Relaxed structures from a DFT study of W on Ga's site in GaN (P63mc)

They can include metastable forms, forms that only their symmetry keeps from distorting, and reference structures, such as a clean host or a free molecule. Many lattices were held, and may come from another functional. Learned potentials proposed many of the starting structures, and made any amorphous part.

A supercell with the defect (77 Ga, 78 N and 1 W atoms, charge +3), relaxed in r2SCAN:
156
Lattice="11.1438 -2.7574 5.1846 -1.592 -8.2721 10.3692 6.3679 -5.5148 -10.3692" pbc="T T T"
N 7.959 -6.437 -8.418
Ga 6.368 -7.367 -7.759
N 6.37 -7.35 -5.82
N 9.551 -7.352 -5.826
N 12.736 -7.359 -5.83
N 4.783 -4.592 -5.833
Ga 6.378 -9.191 -5.196
Ga 4.777 -6.44 -5.178
Ga 7.961 -6.439 -5.177
Ga 11.131 -6.433 -5.18
N 6.375 -9.188 -3.225
N 9.554 -9.189 -3.233
N 12.737 -9.19 -3.231
N 15.92 -9.196 -3.233
N 4.776 -6.432 -3.233
N 7.96 -6.431 -3.233
N 11.142 -6.433 -3.234
N 3.186 -3.679 -3.233
N 6.368 -3.677 -3.238
Ga 4.777 -10.088 -2.702
Ga 7.974 -10.103 -2.603
Ga 11.142 -10.11 -2.593
Ga 14.308 -10.125 -2.584
Ga 9.549 -7.352 -2.594
Ga 12.711 -7.361 -2.583
Ga 15.836 -7.401 -2.559
Ga 6.369 -7.339 -2.602
Ga 4.778 -4.593 -2.594
Ga 7.957 -4.594 -2.592
N 6.324 -12.842 -0.62
N 4.775 -10.162 -0.621
N 7.963 -10.109 -0.644
N 11.146 -10.111 -0.641
N 14.33 -10.107 -0.637
N 3.19 -7.35 -0.645
N 6.363 -7.352 -0.646
N 9.55 -7.351 -0.642
N 12.738 -7.352 -0.639
N 4.78 -4.597 -0.643
N 7.956 -4.596 -0.641
N 11.144 -4.599 -0.638
N 3.189 -1.835 -0.645
W 4.776 -11.949 -0.029
Ga 8.05 -11.907 0.025
Ga 11.155 -11.944 -0.002
Ga 14.322 -11.945 -0.013
Ga 9.576 -9.177 0.003
Ga 12.736 -9.189 0.002
Ga 6.449 -9.135 0.025
Ga 4.778 -6.424 0.006
Ga 7.968 -6.425 -0.001
Ga 11.144 -6.437 -0.001
Ga 14.321 -6.433 0.007
Ga 3.193 -3.69 -0.001
Ga 6.368 -3.678 0
Ga 9.55 -3.688 -0.015
Ga 1.602 -1.017 0.025
N 4.776 -11.949 1.847
N 3.183 -3.679 1.949
N 9.549 -14.705 1.954
N 7.963 -11.945 1.951
N 11.142 -11.946 1.95
N 14.322 -11.945 1.959
N 3.179 -9.191 1.952
N 6.373 -9.192 1.951
N 9.55 -9.192 1.951
N 12.734 -9.191 1.953
N 1.59 -6.434 1.952
N 4.777 -6.437 1.953
N 7.962 -6.436 1.95
N 11.144 -6.437 1.952
N 6.366 -3.678 1.952
N 9.551 -3.684 1.958
Ga 6.45 -12.914 2.625
Ga 9.571 -12.875 2.6
Ga 12.726 -12.86 2.582
Ga 7.975 -10.102 2.613
Ga 11.144 -10.106 2.593
Ga 14.325 -10.095 2.584
Ga 4.776 -10.016 2.625
Ga 9.554 -7.353 2.593
Ga 12.737 -7.354 2.589
Ga 3.18 -7.329 2.601
Ga 6.373 -7.331 2.601
Ga 1.592 -4.595 2.592
Ga 4.774 -4.596 2.592
Ga 7.948 -4.601 2.583
Ga 11.143 -4.61 2.582
Ga 3.199 -1.856 2.599
Ga 6.359 -1.848 2.584
N 6.363 -12.864 4.535
N 9.548 -12.868 4.545
N 12.731 -12.864 4.542
N 1.595 -10.113 4.55
N 4.778 -10.117 4.536
N 11.144 -10.106 4.546
N 3.188 -7.355 4.547
N 6.367 -7.355 4.545
N 9.55 -7.353 4.546
N 12.741 -7.35 4.543
N 1.596 -4.595 4.546
N 4.778 -4.596 4.543
N 7.955 -4.593 4.54
N 11.144 -4.598 4.542
N 14.371 -15.599 4.564
N 7.96 -10.11 4.551
Ga 12.644 -14.665 5.21
Ga 4.777 -11.949 5.191
Ga 7.962 -11.943 5.196
Ga 11.12 -11.931 5.191
Ga 14.248 -11.89 5.21
Ga 3.18 -9.188 5.191
Ga 6.376 -9.188 5.196
Ga 9.552 -9.189 5.194
Ga 12.729 -9.181 5.185
Ga 11.145 -6.461 5.187
Ga 1.601 -6.43 5.173
Ga 4.778 -6.433 5.187
Ga 7.956 -6.447 5.188
Ga 9.54 -3.774 5.21
Ga 3.188 -3.678 5.184
Ga 6.358 -3.683 5.192
N 12.732 -14.703 7.136
N 11.144 -11.95 7.14
N 7.957 -11.95 7.14
N 3.187 -9.193 7.137
N 6.366 -9.194 7.14
N 9.551 -9.192 7.146
N 1.599 -6.431 7.144
N 4.778 -6.433 7.138
N 7.96 -6.436 7.139
N 11.144 -6.432 7.138
Ga 0.02 -7.365 7.666
Ga 9.546 -12.868 7.777
Ga 12.721 -12.861 7.796
Ga 1.605 -10.119 7.769
Ga 4.778 -10.114 7.777
Ga 7.957 -10.111 7.776
Ga 11.143 -10.109 7.777
Ga 3.198 -7.358 7.767
Ga 6.366 -7.356 7.774
Ga 9.551 -7.353 7.777
N 4.772 -10.111 9.73
N 7.956 -10.113 9.74
N 11.149 -10.113 9.74
N 3.182 -7.359 9.725
N 6.367 -7.353 9.731
N 9.553 -7.348 9.74
Ga 9.551 -9.192 10.332
Ga 11.141 -11.959 10.358
Ga 3.191 -9.196 10.375
Ga 6.359 -9.189 10.355
N 11.144 -11.957 12.329
N 6.36 -9.187 12.328
N 9.552 -9.192 12.333
Ga 7.939 -10.122 12.85

A supercell with the defect (78 Ga, 78 N and 1 W atoms), relaxed in r2SCAN:
157
Lattice="11.1438 -2.7574 5.1846 -1.592 -8.2721 10.3692 6.3679 -5.5148 -10.3692" pbc="T T T"
Ga 6.195 -7.442 -7.794
N 6.371 -7.348 -5.853
N 12.737 -7.353 -5.828
N 4.763 -4.592 -5.818
N 9.594 -7.459 -5.585
Ga 6.37 -9.191 -5.186
Ga 4.778 -6.43 -5.178
Ga 7.968 -6.434 -5.185
Ga 11.171 -6.432 -5.138
N 3.185 -3.691 -3.258
N 6.377 -9.191 -3.237
N 9.55 -9.235 -3.153
N 12.7 -9.191 -3.232
N 15.821 -9.185 -3.24
N 4.787 -6.43 -3.228
N 7.948 -6.442 -3.223
N 11.135 -6.428 -3.197
N 6.325 -3.658 -3.146
Ga 4.794 -10.109 -2.587
Ga 7.944 -10.122 -2.573
Ga 11.149 -10.133 -2.559
Ga 14.271 -10.118 -2.588
Ga 6.368 -7.358 -2.584
Ga 9.539 -7.365 -2.598
Ga 12.712 -7.36 -2.588
Ga 15.846 -7.35 -2.588
Ga 4.751 -4.604 -2.554
Ga 7.942 -4.601 -2.596
N 6.337 -12.798 -0.744
N 3.228 -1.898 -0.737
N 4.772 -10.104 -0.634
N 7.959 -10.11 -0.633
N 11.16 -10.108 -0.618
N 14.329 -10.109 -0.635
N 6.369 -7.367 -0.633
N 9.542 -7.359 -0.644
N 12.728 -7.36 -0.646
N 3.183 -7.346 -0.637
N 4.769 -4.613 -0.611
N 7.948 -4.601 -0.641
N 11.135 -4.599 -0.626
Ga 1.549 -0.941 -0.345
Ga 8.001 -11.962 -0.07
Ga 4.777 -11.945 0.012
Ga 11.169 -11.945 0.007
Ga 14.339 -11.947 0.002
Ga 3.188 -9.181 0.002
Ga 6.369 -9.205 0.009
Ga 9.556 -9.195 0.002
Ga 12.745 -9.187 0.016
Ga 4.782 -6.45 0.009
Ga 7.956 -6.438 -0.004
Ga 11.133 -6.449 -0.018
Ga 14.306 -6.442 -0.011
Ga 3.186 -3.675 0.024
Ga 6.36 -3.677 -0.001
N 1.182 -1.122 1.593
W 7.525 -14.02 1.769
N 9.715 -14.528 1.898
N 8.226 -11.91 1.886
N 1.569 -6.451 1.95
N 11.146 -6.451 1.924
N 7.963 -6.43 1.949
N 9.528 -3.664 1.923
N 11.294 -11.871 1.952
N 14.374 -11.935 1.952
N 4.629 -11.832 1.97
N 3.146 -9.152 1.952
N 6.383 -9.226 1.961
N 9.573 -9.171 1.955
N 12.769 -9.157 1.962
N 4.806 -6.497 1.957
N 3.222 -3.85 1.977
N 6.359 -3.667 1.956
Ga 11.102 -4.614 2.503
Ga 12.806 -12.862 2.6
Ga 8.001 -10.131 2.578
Ga 11.183 -10.06 2.595
Ga 14.34 -10.103 2.595
Ga 4.728 -10.027 2.607
Ga 6.401 -7.388 2.592
Ga 3.17 -7.333 2.59
Ga 9.555 -7.345 2.587
Ga 12.741 -7.33 2.597
Ga 4.832 -4.684 2.607
Ga 1.558 -4.636 2.596
Ga 7.954 -4.59 2.585
Ga 6.386 -1.814 2.581
Ga 9.773 -12.755 2.68
Ga 6.067 -12.644 2.905
Ga 3.251 -2.185 2.893
N 11.069 -4.635 4.429
N 1.588 -10.111 4.546
N 7.965 -10.126 4.537
N 6.383 -7.374 4.54
N 9.545 -7.36 4.539
N 3.183 -7.339 4.538
N 1.59 -4.599 4.549
N 7.946 -4.598 4.537
N 14.331 -15.626 4.55
N 9.58 -12.857 4.603
N 12.747 -12.866 4.554
N 4.763 -10.093 4.558
N 11.149 -10.104 4.55
N 12.736 -7.342 4.552
N 4.788 -4.624 4.557
N 6.29 -12.786 4.791
Ga 12.736 -14.707 5.182
Ga 7.976 -11.939 5.229
Ga 11.175 -11.931 5.222
Ga 3.174 -9.172 5.173
Ga 6.376 -9.205 5.186
Ga 9.55 -9.194 5.18
Ga 12.737 -9.181 5.184
Ga 4.799 -6.457 5.18
Ga 1.582 -6.437 5.167
Ga 7.96 -6.435 5.179
Ga 11.135 -6.435 5.171
Ga 6.364 -3.679 5.187
Ga 9.541 -3.68 5.172
Ga 4.679 -11.891 5.307
Ga 3.196 -3.787 5.298
N 12.69 -14.698 7.134
N 3.195 -9.18 7.111
N 6.365 -9.201 7.135
N 9.531 -9.218 7.131
N 11.1 -6.504 7.126
N 1.601 -6.427 7.106
N 4.797 -6.437 7.121
N 7.947 -6.439 7.133
N 7.958 -11.955 7.172
N 11.136 -11.95 7.16
Ga 1.619 -10.128 7.705
Ga -0.008 -7.32 7.699
Ga 3.198 -7.341 7.729
Ga 9.546 -12.869 7.797
Ga 12.725 -12.865 7.781
Ga 4.771 -10.09 7.801
Ga 7.947 -10.12 7.783
Ga 11.127 -10.118 7.777
Ga 6.368 -7.366 7.778
Ga 9.516 -7.391 7.77
N 4.788 -10.105 9.741
N 7.953 -10.106 9.725
N 11.133 -10.111 9.727
N 6.386 -7.354 9.729
N 3.239 -7.327 9.651
N 9.555 -7.348 9.718
Ga 7.941 -11.944 10.349
Ga 3.196 -9.156 10.308
Ga 11.135 -11.951 10.357
Ga 6.373 -9.185 10.383
Ga 9.538 -9.183 10.352
N 11.14 -11.95 12.313
N 6.403 -9.185 12.333
N 9.539 -9.175 12.29
Ga 7.977 -10.112 12.963
